Relaxed point defects in In10Sn2O19 (Cmc21)

Each is one defect in a periodic cell, named by the atoms that it adds and removes. Nearby atoms may have rearranged, and its site needn't be the most stable one. Unless it was free, the lattice is the bulk crystal's, which may come from another functional.

One O vacancy (In40O75Sn8, charge +2), loosely relaxed in r2SCAN:
123
Lattice="7.0792 0 8.5219 -7.0792 0 8.5219 3.5396 -15.9988 0" pbc="T T T"
O 0.01 -1.211 0.367
O 3.533 -13.933 0.914
In 1.623 -9.813 1.883
O -0.009 -2.769 2.766
O -0.018 -10.769 2.914
O -1.702 -0.394 2.921
O 1.717 -0.42 2.932
In 3.533 -13.876 2.955
Sn 3.539 -7.782 3.424
In 3.523 -4.332 3.648
O 1.956 -12.776 3.732
O 5.121 -12.785 3.729
O 1.804 -8.776 3.679
In 0.001 -0.873 4.024
In 3.49 -0.867 4.054
O 1.663 -4.985 4.25
O -1.685 -4.975 4.259
Sn -0.01 -3.945 4.413
O 0.075 -14.775 4.475
In -0.091 -9.301 4.568
O 3.539 -14.92 4.769
O 3.551 -6.912 5.176
O -3.47 -2.552 5.294
O 3.474 -2.574 5.294
O 0.002 -2.255 5.546
In 1.756 -13.878 5.593
In 5.324 -13.884 5.59
O -0.023 -7.421 5.689
In -1.818 -6.087 6.097
In 1.79 -6.07 6.105
In 5.297 -6.036 6.091
O -0.012 -4.808 6.385
O -0.012 -13.159 6.637
O 7.092 -13.155 6.63
O -0.205 -9.986 6.558
O 7.289 -9.967 6.552
O 3.541 -13.12 6.787
O -1.695 -15.44 7.03
O 8.782 -15.44 7.034
O 1.725 -15.407 7.068
O 5.358 -15.404 7.072
O -3.538 -5.207 7.155
O 3.534 -5.198 7.156
In -3.528 -2.97 7.327
In 3.529 -2.973 7.332
In -0.002 -2.989 7.537
Sn -0.008 -8.247 7.597
Sn 7.085 -8.229 7.591
O -1.732 -7.258 7.901
O 1.693 -7.23 7.872
O 5.395 -7.197 7.863
In 3.541 -15.321 7.999
In -0.033 -11.616 7.967
In 7.114 -11.605 7.952
In 0.016 -15.054 8.196
In 7.07 -15.044 8.196
Sn -3.543 -12.23 8.385
O 1.892 -11.022 8.426
O 5.194 -11.017 8.426
O -5.277 -3.317 8.394
O -1.809 -3.331 8.438
O 1.806 -3.319 8.438
O 5.282 -3.306 8.394
Sn 3.544 -12.098 8.521
In -3.544 -6.689 8.807
In 3.544 -6.692 8.788
O -3.544 -1.063 8.825
O 3.551 -1.054 8.816
O -1.956 -11.227 8.878
O 9.031 -11.216 8.867
O -0.002 -1.196 8.908
O 0.032 -9.224 9.309
O 7.045 -9.204 9.307
O 0.032 -13.361 9.429
O 7.053 -13.35 9.424
O 3.543 -13.862 9.528
O 3.547 -8.581 9.924
In -5.273 -1.9 9.947
In 5.283 -1.881 9.94
In -1.82 -1.894 9.965
In 1.824 -1.871 9.956
O -3.542 -8.797 10.063
In 1.815 -9.975 10.325
In 5.267 -9.97 10.327
In -1.627 -9.822 10.41
O 3.542 -11.298 10.517
O -3.535 -6.108 10.801
O 3.537 -5.986 10.773
O -3.577 -2.654 11.04
O 3.581 -2.602 11.042
O 0.005 -2.721 11.253
O 0.016 -10.772 11.444
In 3.539 -13.218 11.533
In -0.052 -13.007 11.469
In 7.131 -13.002 11.464
O -1.818 -0.484 11.511
O 1.816 -0.461 11.504
Sn 3.541 -7.702 11.846
O 5.237 -8.758 12.068
O 1.836 -8.75 12.052
O -1.805 -8.776 12.199
In 3.552 -4.291 12.152
O 1.76 -12.691 12.413
O 5.319 -12.687 12.412
In 0.003 -0.734 12.454
In 3.595 -0.848 12.565
O -1.674 -4.908 12.776
O 1.688 -4.894 12.791
Sn 0.004 -3.858 12.913
O -0.072 -14.786 12.999
O 3.541 -14.767 13.129
In 0.093 -9.285 13.084
O 3.524 -6.955 13.674
In 1.683 -13.988 14.037
In 5.398 -13.982 14.036
O 0.001 -2.149 14.025
O 0.023 -7.397 14.203
In 1.805 -6.052 14.609
O 0.007 -4.763 14.87
O 3.54 -13.141 15.204
In 0.003 -2.961 16.002
In 3.545 -15.422 16.392
O 1.719 -7.227 16.419

One O vacancy (In40O75Sn8, charge +1, atomic moments summing to 0.7 μB), loosely relaxed in r2SCAN:
123
Lattice="7.0792 0 8.5219 -7.0792 0 8.5219 3.5396 -15.9988 0" pbc="T T T"
O 0.01 -1.215 0.365
O 3.532 -13.94 0.916
In 1.624 -9.823 1.884
O -0.009 -2.769 2.761
O -0.028 -10.766 2.922
O -1.717 -0.411 2.92
O 1.733 -0.437 2.929
In 3.534 -13.806 2.951
Sn 3.538 -7.778 3.419
O 1.806 -8.773 3.681
In 3.524 -4.335 3.652
O 5.138 -12.759 3.751
O 1.939 -12.749 3.753
In 0.003 -0.854 4.008
In 3.496 -0.869 4.058
O 1.658 -4.978 4.249
O -1.68 -4.972 4.259
Sn -0.012 -3.933 4.412
O 0.071 -14.78 4.47
In -0.087 -9.303 4.573
O 3.539 -14.903 4.742
O 3.549 -6.9 5.173
O -3.474 -2.562 5.295
O 3.48 -2.582 5.294
O 0.001 -2.237 5.536
In 1.754 -13.882 5.589
In 5.326 -13.89 5.587
O -0.023 -7.414 5.695
In -1.814 -6.082 6.101
In 1.787 -6.067 6.102
In 5.297 -6.037 6.091
O -0.012 -4.794 6.381
O -0.011 -13.175 6.637
O 7.089 -13.171 6.63
O -0.192 -9.982 6.565
O 7.276 -9.964 6.557
O 3.541 -13.127 6.788
O -1.693 -15.479 7.013
O 8.779 -15.477 7.015
O 1.728 -15.425 7.058
O 5.356 -15.423 7.063
O -3.537 -5.205 7.157
O 3.533 -5.193 7.154
In -3.529 -2.974 7.331
In 3.531 -2.972 7.335
In 0 -2.972 7.527
Sn -0.007 -8.246 7.607
Sn 7.081 -8.23 7.602
O -1.728 -7.247 7.901
O 1.695 -7.22 7.87
O 5.389 -7.191 7.862
In 3.541 -15.315 7.998
In -0.03 -11.632 7.969
In 7.111 -11.622 7.952
In 0.013 -15.067 8.185
In 7.074 -15.057 8.184
Sn -3.544 -12.218 8.384
O 1.892 -11.014 8.424
O 5.194 -11.009 8.425
O -5.279 -3.326 8.395
O -1.8 -3.335 8.432
O 1.801 -3.324 8.433
O 5.285 -3.315 8.394
Sn 3.544 -12.093 8.519
In -3.545 -6.703 8.815
In 3.542 -6.69 8.79
O -3.54 -1.082 8.815
O 3.549 -1.073 8.806
O -1.928 -11.226 8.872
O 9.002 -11.211 8.859
O 0 -1.195 8.908
O 0.039 -9.184 9.337
O 7.035 -9.161 9.337
O 0.054 -13.384 9.429
O 7.029 -13.372 9.425
O 3.544 -13.859 9.527
O 3.547 -8.574 9.927
In -5.269 -1.904 9.943
In 5.281 -1.886 9.937
In -1.818 -1.9 9.961
In 1.824 -1.879 9.954
O -3.542 -8.766 10.052
In 1.811 -9.972 10.331
In 5.27 -9.967 10.334
In -1.63 -9.833 10.412
O 3.542 -11.292 10.518
O -3.537 -6.093 10.806
O 3.537 -5.981 10.775
O -3.572 -2.662 11.037
O 3.578 -2.614 11.04
O 0.007 -2.73 11.251
In 3.539 -13.215 11.532
In -0.047 -13.007 11.465
In 7.125 -13.001 11.461
O 0.026 -10.769 11.45
O -1.815 -0.495 11.506
O 1.818 -0.474 11.501
Sn 3.541 -7.699 11.85
O 5.232 -8.754 12.082
O 1.841 -8.745 12.064
O -1.807 -8.771 12.199
In 3.551 -4.293 12.161
O 1.763 -12.691 12.417
O 5.316 -12.687 12.417
In 0.005 -0.735 12.452
In 3.593 -0.851 12.571
O -1.671 -4.908 12.777
O 1.685 -4.897 12.792
Sn 0.005 -3.858 12.916
O -0.067 -14.791 12.993
O 3.541 -14.774 13.112
In 0.089 -9.286 13.087
O 3.526 -6.94 13.674
In 1.689 -13.99 14.04
In 5.391 -13.987 14.041
O 0.003 -2.149 14.023
O 0.021 -7.392 14.209
In 1.802 -6.052 14.614
O 0.005 -4.757 14.872
O 3.54 -13.178 15.207
In 0.003 -2.954 16.002
In 3.544 -15.411 16.391
O 1.713 -7.218 16.42

One Sn vacancy (In40O76Sn7, charge -4), loosely relaxed in r2SCAN:
123
Lattice="7.0792 0 8.5219 -7.0792 0 8.5219 3.5396 -15.9988 0" pbc="T T T"
O 0.009 -1.187 0.361
O 3.521 -13.834 1.18
In 1.744 -9.919 1.805
O 3.537 -11.231 2.087
O -0.009 -2.824 2.59
O -1.834 -0.589 2.845
O 1.828 -0.601 2.854
O 0.087 -10.74 2.974
In 3.54 -13.136 3.171
Sn 3.538 -7.675 3.275
O 1.854 -8.692 3.563
In 3.547 -4.372 3.639
In -0.004 -0.696 3.749
In 3.521 -0.931 4.042
O 1.767 -12.697 4.109
O 5.321 -12.71 4.097
O -1.638 -4.968 4.16
O 1.631 -4.951 4.157
Sn -0.01 -3.867 4.307
O 3.537 -14.828 4.543
In 0.038 -9.271 4.532
O 0.055 -14.942 4.643
O 7.03 -14.951 4.653
O 3.56 -6.711 5.013
O -3.481 -2.664 5.223
O 3.49 -2.666 5.224
O -0.012 -2.112 5.317
O 0.017 -7.382 5.673
In 1.798 -14.023 5.761
In 5.286 -14.026 5.755
In -1.773 -6.05 6.019
In 5.342 -5.933 6.043
In 1.773 -5.978 6.057
O -0.011 -4.68 6.27
O 0.153 -9.975 6.54
O 6.948 -9.951 6.537
O -0.027 -13.27 6.747
O 7.111 -13.266 6.746
O 3.542 -13.381 6.859
O -3.54 -5.218 7.094
O 3.546 -5.182 7.115
O -1.743 -15.523 7.168
O 8.823 -15.521 7.174
O 1.748 -15.496 7.306
O 5.332 -15.496 7.302
In -3.547 -2.997 7.275
In 3.548 -2.961 7.283
In -0.01 -2.72 7.331
Sn 0.027 -8.26 7.602
Sn 7.058 -8.239 7.604
O -1.699 -7.226 7.791
O 1.708 -7.171 7.804
O 5.387 -7.142 7.797
In 0.083 -11.711 8.043
In 6.993 -11.695 8.03
O -1.746 -3.366 8.229
O 1.737 -3.352 8.215
O -5.368 -3.341 8.216
O 5.379 -3.323 8.199
In -0.029 -15.143 8.295
In 7.107 -15.131 8.292
In 3.541 -14.973 8.302
O -1.866 -11.029 8.479
O 8.945 -11.025 8.475
Sn -3.541 -12.095 8.648
In -3.545 -6.711 8.707
In 3.549 -6.707 8.743
O -3.557 -1.239 8.726
O 3.556 -1.23 8.724
O -0.004 -1.166 8.85
O 5.334 -11.577 9.13
O 1.703 -11.651 9.213
O 0.03 -9.091 9.382
O 7.064 -9.054 9.394
O -0.424 -13.587 9.599
O 7.458 -13.563 9.597
O -3.544 -8.575 9.882
O 3.544 -8.553 9.864
In -5.27 -2.039 9.86
In -1.79 -2.027 9.851
In 1.786 -2.03 9.851
In 5.278 -2.031 9.853
O 3.55 -14.566 10.325
In -1.744 -9.925 10.331
In 1.793 -10.013 10.411
In 5.292 -9.999 10.401
O -3.537 -5.989 10.678
O 3.539 -6.015 10.719
O -3.544 -2.799 10.904
O 3.552 -2.806 10.882
O 0.009 -2.863 10.975
O 3.545 -10.783 11.32
In 3.54 -12.802 11.361
O -1.9 -0.616 11.377
O 1.909 -0.623 11.38
In -0.021 -12.977 11.517
In 7.111 -12.998 11.539
O -0.091 -10.732 11.509
Sn 3.538 -7.755 11.795
In 0.005 -0.192 11.909
O 1.728 -8.596 12.043
O -1.851 -8.687 12.072
O 5.347 -8.597 12.058
In 3.542 -4.388 12.123
O 1.759 -12.782 12.493
O 5.321 -12.782 12.495
In 3.564 -0.93 12.569
O -1.608 -4.867 12.682
O 1.633 -4.872 12.694
Sn 0.015 -3.714 12.777
In -0.037 -9.249 13.055
O 3.54 -14.797 13.363
O 3.52 -6.814 13.553
O 0.011 -1.983 13.769
In 1.72 -14.045 14.16
In 5.359 -14.043 14.163
O -0.014 -7.36 14.188
In 1.743 -5.998 14.528
O 0.014 -4.634 14.77
O 3.54 -13.201 15.501
In 0.011 -2.675 15.756
O 1.692 -7.191 16.306
In 3.542 -15.225 16.636

One Sn vacancy (In40O76Sn7, charge -3, atomic moments summing to 0.8 μB), relaxed in r2SCAN:
123
Lattice="7.0792 0 8.5219 -7.0792 0 8.5219 3.5396 -15.9988 0" pbc="T T T"
O 0.01 -1.19 0.376
O 3.498 -13.847 1.237
In 1.74 -9.925 1.777
O 3.538 -11.239 2.103
O -0.001 -2.784 2.619
O 0.064 -10.764 2.913
O 1.814 -0.553 2.878
O -1.81 -0.543 2.872
In 3.543 -13.109 3.22
Sn 3.536 -7.696 3.258
O 1.842 -8.711 3.534
In 3.54 -4.39 3.617
In 0.001 -0.67 3.811
In 3.522 -0.959 4.039
O 5.326 -12.707 4.142
O -1.622 -4.964 4.145
O 1.628 -4.949 4.15
O 1.763 -12.692 4.151
Sn -0.004 -3.852 4.316
In 0.009 -9.268 4.48
O 0.028 -14.955 4.646
O 7.059 -14.971 4.665
O 3.538 -14.803 4.707
O 3.561 -6.734 4.993
O -3.454 -2.671 5.234
O 3.479 -2.675 5.237
O -0.002 -2.106 5.355
O 0.008 -7.38 5.638
In 1.692 -14.05 5.746
In 5.393 -14.056 5.742
In -1.777 -6.053 5.995
In 1.777 -5.997 6.031
In 5.343 -5.95 6.015
O -0.008 -4.686 6.272
O 0.111 -9.974 6.484
O 6.991 -9.954 6.477
O -0.048 -13.279 6.784
O 7.129 -13.275 6.78
O 3.545 -13.318 6.886
O -3.542 -5.222 7.073
O 3.552 -5.196 7.097
O -1.743 -15.53 7.2
O 8.824 -15.522 7.214
In -3.543 -3.008 7.28
In 3.551 -2.983 7.291
O 1.782 -15.394 7.36
O 5.298 -15.402 7.356
In -0.006 -2.77 7.357
Sn 0.02 -8.26 7.559
Sn 7.07 -8.244 7.554
O -1.707 -7.232 7.765
O 1.709 -7.191 7.77
O 5.394 -7.16 7.762
In 0.066 -11.641 7.993
In 7.001 -11.631 7.982
O 1.753 -3.357 8.247
O -5.359 -3.31 8.226
O 5.375 -3.296 8.218
In -0.042 -15.118 8.347
In 7.117 -15.108 8.348
O -1.755 -3.371 8.26
In 3.542 -15.035 8.418
O -1.889 -11.038 8.465
O 8.959 -11.045 8.468
Sn -3.542 -12.12 8.68
In -3.544 -6.722 8.691
In 3.553 -6.731 8.71
O -3.535 -1.208 8.744
O 3.542 -1.201 8.748
O 5.248 -11.511 8.924
O -0.001 -1.182 8.856
O 1.767 -11.603 9.032
O 0.026 -9.122 9.325
O 7.06 -9.112 9.322
O -0.434 -13.564 9.636
O 7.412 -13.526 9.63
O 3.542 -8.582 9.823
O -3.546 -8.59 9.865
In -5.276 -2.005 9.873
In -1.795 -2.029 9.871
In 1.799 -2.03 9.872
In 5.289 -2 9.872
In 1.813 -10.047 10.339
In 5.264 -10.035 10.328
In -1.743 -9.922 10.298
O 3.551 -14.574 10.403
O -3.539 -6.005 10.664
O 3.541 -6.036 10.687
O -3.566 -2.777 10.927
O 3.576 -2.782 10.916
O 0.008 -2.841 10.994
O 3.544 -10.829 11.284
O -0.079 -10.754 11.447
O -1.897 -0.611 11.39
O 1.904 -0.617 11.395
In -0.016 -12.969 11.541
In 3.536 -12.846 11.506
In 7.099 -12.992 11.573
Sn 3.539 -7.779 11.759
O -1.843 -8.701 12.046
O 1.732 -8.624 11.978
O 5.346 -8.622 11.99
In 0.003 -0.252 11.981
In 3.555 -4.417 12.098
O 1.73 -12.748 12.567
O 5.34 -12.742 12.577
In 3.567 -0.958 12.561
O -1.612 -4.862 12.672
O 1.641 -4.86 12.683
Sn 0.015 -3.717 12.783
In -0.012 -9.247 12.999
O 3.537 -14.759 13.34
O 3.524 -6.818 13.509
O 0.009 -1.971 13.767
O 0 -7.354 14.149
In 1.735 -14.05 14.205
In 5.338 -14.044 14.21
In 1.753 -5.999 14.506
O 0.015 -4.625 14.761
O 3.546 -13.229 15.537
In 0.012 -2.68 15.761
O 1.699 -7.199 16.28
In 3.544 -15.231 16.683

One In vacancy (In39O76Sn8, charge -3), loosely relaxed in r2SCAN:
123
Lattice="7.0792 0 8.5219 -7.0792 0 8.5219 3.5396 -15.9988 0" pbc="T T T"
O -0.007 -1.278 0.422
O 3.559 -13.97 1.203
In 1.789 -9.916 1.697
O 3.539 -11.387 2.063
O -0.035 -2.744 2.746
O -1.78 -0.432 2.865
Sn 3.538 -7.629 3.042
O 1.781 -0.501 2.974
In 3.539 -13.175 3.191
O 1.804 -8.673 3.414
In 3.541 -4.428 3.549
In -0.03 -0.733 3.921
In 3.538 -0.915 4.08
O 5.303 -12.695 4.15
O 1.791 -12.646 4.15
O -1.63 -5.008 4.178
O 1.658 -4.845 4.258
In 0.039 -9.197 4.395
Sn -0.036 -3.89 4.421
O 7.083 -14.874 4.607
O -0.002 -14.76 4.572
O 3.527 -14.807 4.705
O 3.538 -6.885 4.949
O 3.54 -2.556 5.35
O -3.541 -2.27 5.305
O 0.062 -7.366 5.539
O -0.063 -2.142 5.489
In 5.359 -14.069 5.725
In 1.733 -14.008 5.734
In 1.821 -6.111 5.974
In 5.257 -6.117 5.972
In -1.845 -6.092 6.13
O -3.541 -4.757 6.294
O 0.045 -9.951 6.365
O 7.034 -9.964 6.368
O 0.002 -4.748 6.354
O 0.003 -13.257 6.815
O 7.074 -13.299 6.818
O 3.556 -13.314 6.985
O 3.54 -5.227 7.091
O -1.714 -15.486 7.216
O 1.718 -15.485 7.229
O 5.361 -15.53 7.235
O 8.79 -15.531 7.225
In 3.54 -3.043 7.342
In -3.539 -2.856 7.282
Sn 0.018 -8.229 7.481
Sn 7.06 -8.237 7.48
In -0.007 -2.956 7.476
In 7.065 -11.532 7.838
O 1.771 -7.285 7.759
O 5.304 -7.292 7.754
O -1.569 -7.177 7.832
In 0.011 -11.498 7.855
In 3.54 -15.358 8.169
In 7.079 -15.106 8.387
In -0.002 -15.037 8.366
O 8.98 -11.159 8.443
O -1.92 -11.147 8.428
O 1.942 -11.114 8.437
O 1.782 -3.374 8.404
O 5.295 -3.38 8.407
O -5.252 -3.296 8.367
O -1.825 -3.295 8.367
O 5.153 -11.137 8.461
Sn -3.544 -12.223 8.67
Sn 3.538 -12.218 8.669
In 3.541 -6.7 8.767
O 0.007 -1.271 8.948
O 3.539 -1.167 8.886
O -3.541 -1.073 8.89
O 0.03 -9.358 9.141
O 7.045 -9.346 9.146
O 0.029 -13.375 9.61
O 7.053 -13.429 9.62
O 3.518 -13.937 9.746
O -3.541 -8.782 9.875
O 3.539 -8.63 9.883
In -5.265 -1.96 9.977
In -1.817 -1.96 9.978
In 1.817 -2.025 9.998
In 5.258 -2.025 9.996
In -1.796 -9.922 10.222
In 1.772 -9.957 10.267
In 5.305 -9.954 10.266
O 3.53 -11.316 10.601
O -3.535 -5.905 10.689
O 3.541 -6.004 10.752
O 3.537 -2.721 11.127
O -3.542 -2.644 11.084
O -0.017 -10.782 11.347
O 7.089 -10.778 11.344
O 0.028 -2.743 11.269
O 1.774 -0.43 11.387
O -1.785 -0.501 11.495
In -0.008 -12.946 11.625
In 7.086 -12.931 11.629
In 3.537 -13.148 11.728
Sn 3.537 -7.702 11.819
O -1.81 -8.68 11.94
O 1.806 -8.745 11.985
O 5.269 -8.742 11.985
In 0.024 -0.727 12.448
In 3.537 -0.748 12.47
In 3.539 -4.221 12.554
O 1.768 -12.675 12.668
O 5.292 -12.629 12.664
O 1.627 -5.01 12.699
O -1.657 -4.848 12.779
In -0.044 -9.206 12.919
Sn 0.034 -3.888 12.945
O 3.551 -14.794 13.22
O 3.538 -7.1 13.69
O 0.058 -2.141 14.014
O -0.065 -7.375 14.06
In 1.72 -14.054 14.249
In 5.346 -13.995 14.254
In 1.84 -6.094 14.651
O -0.005 -4.752 14.875
O 3.523 -13.31 15.495
In 0.007 -2.962 15.999
O 1.571 -7.186 16.348
In 3.538 -15.369 16.672

One In vacancy (In39O76Sn8, charge -2, atomic moments summing to 0.8 μB), loosely relaxed in r2SCAN:
123
Lattice="7.0792 0 8.5219 -7.0792 0 8.5219 3.5396 -15.9988 0" pbc="T T T"
O 0 -1.275 0.404
O 3.554 -13.943 1.206
In 1.77 -9.927 1.72
O 3.538 -11.351 2.067
O 3.235 -5.913 2.353
O -0.014 -2.752 2.718
O -1.773 -0.44 2.845
O 1.792 -0.507 2.947
In 3.537 -13.154 3.192
Sn 3.516 -7.766 3.211
O 1.795 -8.76 3.501
In 3.561 -4.265 3.771
In -0.019 -0.723 3.899
In 3.547 -0.888 4.043
O 5.306 -12.688 4.142
O 1.785 -12.639 4.145
O -1.615 -5.015 4.161
O 1.667 -4.897 4.214
In -0.013 -9.249 4.438
Sn -0.025 -3.894 4.385
O 7.084 -14.872 4.606
O 0 -14.761 4.558
O 3.53 -14.802 4.692
O 3.535 -6.857 4.977
O 3.56 -2.569 5.324
O -3.537 -2.276 5.278
O -0.029 -2.148 5.456
O 0.063 -7.385 5.555
In 5.356 -14.059 5.72
In 1.736 -14.005 5.728
In 1.792 -6.101 6.009
In 5.295 -6.107 5.993
In -1.839 -6.09 6.112
O -3.532 -4.751 6.279
O 0.029 -4.737 6.32
O 0.013 -9.958 6.407
O 7.057 -9.97 6.402
O 0.001 -13.263 6.807
O 7.076 -13.299 6.81
O 3.554 -13.305 6.976
O 3.546 -5.216 7.062
O -1.719 -15.486 7.214
O 1.722 -15.488 7.22
O 5.362 -15.529 7.224
O 8.796 -15.528 7.221
In -3.533 -2.846 7.259
In 3.546 -3.033 7.35
In -0.004 -2.941 7.45
Sn 0.01 -8.229 7.508
Sn 7.073 -8.239 7.503
O 1.77 -7.279 7.774
O 5.311 -7.289 7.757
O -1.551 -7.125 7.848
In 7.069 -11.552 7.858
In 0.004 -11.524 7.878
In 3.544 -15.349 8.163
O -5.25 -3.304 8.338
O -1.819 -3.306 8.345
In 7.08 -15.108 8.374
In 0 -15.04 8.351
O -1.922 -11.119 8.443
O 1.933 -11.109 8.441
O 1.78 -3.38 8.38
O 5.308 -3.384 8.384
O 5.157 -11.128 8.46
O 8.982 -11.134 8.455
Sn -3.543 -12.204 8.664
Sn 3.537 -12.21 8.66
In 3.549 -6.701 8.769
O 0.012 -1.272 8.927
O 3.544 -1.179 8.858
O -3.535 -1.082 8.872
O 0.024 -9.33 9.177
O 7.051 -9.318 9.183
O 0.013 -13.374 9.599
O 7.059 -13.428 9.609
O 3.517 -13.931 9.738
O 3.54 -8.629 9.881
In -1.807 -1.959 9.949
O -3.54 -8.72 9.951
In -5.26 -1.968 9.95
In 1.82 -2.035 9.981
In 5.267 -2.032 9.977
In -1.784 -9.921 10.244
In 1.778 -9.953 10.271
In 5.298 -9.954 10.269
O 3.528 -11.314 10.595
O 3.547 -6.002 10.745
O -3.531 -2.662 11.058
O 3.545 -2.728 11.103
O 0.022 -2.751 11.24
O -0.015 -10.779 11.359
O 7.076 -10.787 11.352
O 1.777 -0.439 11.37
O -1.779 -0.5 11.468
In -0.007 -12.949 11.617
In 7.08 -12.948 11.624
In 3.534 -13.145 11.721
Sn 3.538 -7.7 11.814
O 1.816 -8.751 11.996
O 5.258 -8.753 11.997
O -1.806 -8.716 12.008
In 0.027 -0.724 12.43
In 3.543 -0.747 12.447
In 3.546 -4.219 12.543
O 1.765 -12.675 12.662
O 5.29 -12.63 12.66
O 1.63 -5.018 12.684
O -1.635 -4.93 12.694
Sn 0.035 -3.9 12.905
In -0.003 -9.241 12.955
O 3.548 -14.796 13.213
O 3.547 -7.084 13.677
O 0.03 -2.154 13.979
O -0.059 -7.39 14.072
In 1.724 -14.047 14.248
In 5.343 -13.998 14.247
In 1.85 -6.089 14.636
O -0.024 -4.743 14.841
O 3.525 -13.295 15.494
In 0.013 -2.948 15.972
O 1.574 -7.16 16.345
In 3.538 -15.352 16.68

One interstitial O atom (In40O77Sn8, charge -2), loosely relaxed in r2SCAN:
125
Lattice="7.0792 0 8.5219 -7.0792 0 8.5219 3.5396 -15.9988 0" pbc="T T T"
O -0.011 -1.223 0.389
O 3.525 -13.863 1.199
In 1.778 -9.914 1.759
O 3.528 -11.26 2.065
O 0.018 -2.728 2.668
O -1.826 -0.431 2.843
O 1.822 -0.409 2.856
In 3.535 -13.087 3.185
Sn 3.581 -7.711 3.209
O 1.852 -8.713 3.486
In 3.528 -4.382 3.562
In -0.001 -0.65 3.809
O 1.76 -12.599 4.117
O 5.318 -12.606 4.104
In 3.462 -0.912 4.108
O -1.567 -4.842 4.169
O 1.638 -4.833 4.223
In 0.015 -9.229 4.482
Sn 0.022 -3.682 4.513
O 0.029 -14.837 4.592
O 7.051 -14.84 4.595
O 3.531 -14.72 4.635
O 3.574 -6.835 4.978
O -3.479 -2.584 5.331
O 3.498 -2.588 5.36
O 0.018 -1.94 5.408
O 0.047 -7.34 5.547
In 1.738 -13.982 5.703
In 5.339 -13.994 5.69
In -1.77 -6.144 5.862
In 1.791 -6.104 5.927
In 5.308 -6.033 6.012
O -0.003 -4.775 6.341
O 7.127 -9.914 6.443
O 0.067 -9.831 6.462
O 7.087 -13.255 6.766
O -0.003 -13.213 6.77
O 3.563 -13.225 6.933
O -3.395 -5.19 7.042
O 3.523 -5.212 7.049
O -2.165 -7.874 7.106
O 5.366 -15.452 7.187
O 8.795 -15.487 7.226
O -1.721 -15.446 7.229
O 1.722 -15.419 7.215
In -3.4 -2.989 7.352
In 3.386 -3.035 7.38
Sn 7.168 -8.186 7.53
Sn -0.184 -8.054 7.608
O 1.709 -7.229 7.73
In 0.023 -11.459 7.802
O 5.405 -7.219 7.761
In 7.097 -11.563 7.861
In 3.552 -15.374 8.121
In 7.064 -15.095 8.342
In 0.008 -15.032 8.35
O -5.252 -3.283 8.298
O 5.246 -3.322 8.335
O 1.941 -11.087 8.444
In -0.085 -4.462 8.408
O -1.885 -11.12 8.486
O 5.202 -11.065 8.462
O 8.989 -11.048 8.46
Sn -3.542 -12.151 8.632
Sn 3.57 -12.17 8.637
In -3.178 -6.751 8.633
In 3.525 -6.715 8.649
O -1.812 -3.408 8.638
O -0.871 -6.34 8.717
O 1.748 -3.585 8.663
O 3.452 -1.181 8.813
O -3.495 -1.1 8.828
O -0.014 -9.253 9.208
O 0.015 -1.071 9.206
O 7.1 -9.157 9.257
O 0.032 -13.355 9.58
O 7.095 -13.382 9.563
O 3.579 -13.881 9.701
O 3.552 -8.611 9.819
O -3.454 -8.616 9.857
In -5.26 -1.955 9.935
In 5.26 -1.997 9.954
In 1.764 -1.944 10
In -1.792 -1.837 9.992
In 1.764 -9.949 10.244
In -1.734 -9.981 10.305
In 5.335 -9.934 10.286
O 3.557 -11.263 10.585
O -3.526 -6.014 10.647
O 3.546 -5.993 10.613
O 3.548 -2.685 11.069
O -3.559 -2.635 11.075
O -0.03 -2.766 11.247
O 0.032 -10.767 11.384
O 7.082 -10.746 11.369
In 0.003 -12.994 11.603
In 7.089 -12.978 11.595
O -1.842 -0.468 11.588
O 1.837 -0.511 11.56
In 3.543 -13.127 11.688
Sn 3.533 -7.7 11.702
O 1.844 -8.739 11.987
O 5.255 -8.695 12.012
O -1.808 -8.762 12.052
In 3.571 -4.404 12.148
In 0.003 -0.683 12.44
O 1.775 -12.664 12.63
O 5.318 -12.647 12.618
In 3.604 -0.907 12.605
O -1.66 -4.899 12.727
O 1.645 -4.84 12.756
Sn -0.019 -3.818 12.935
In 0.034 -9.232 12.979
O 3.552 -14.75 13.214
O 3.489 -6.623 13.344
O -0.022 -2.098 14.007
O 0.057 -7.342 14.122
In 1.717 -14.042 14.216
In 5.368 -14.009 14.22
In 1.84 -5.961 14.599
O -0.008 -4.715 14.869
O 3.52 -13.248 15.479
In -0.015 -2.878 15.985
O 1.794 -7.166 16.329
In 3.536 -15.294 16.684
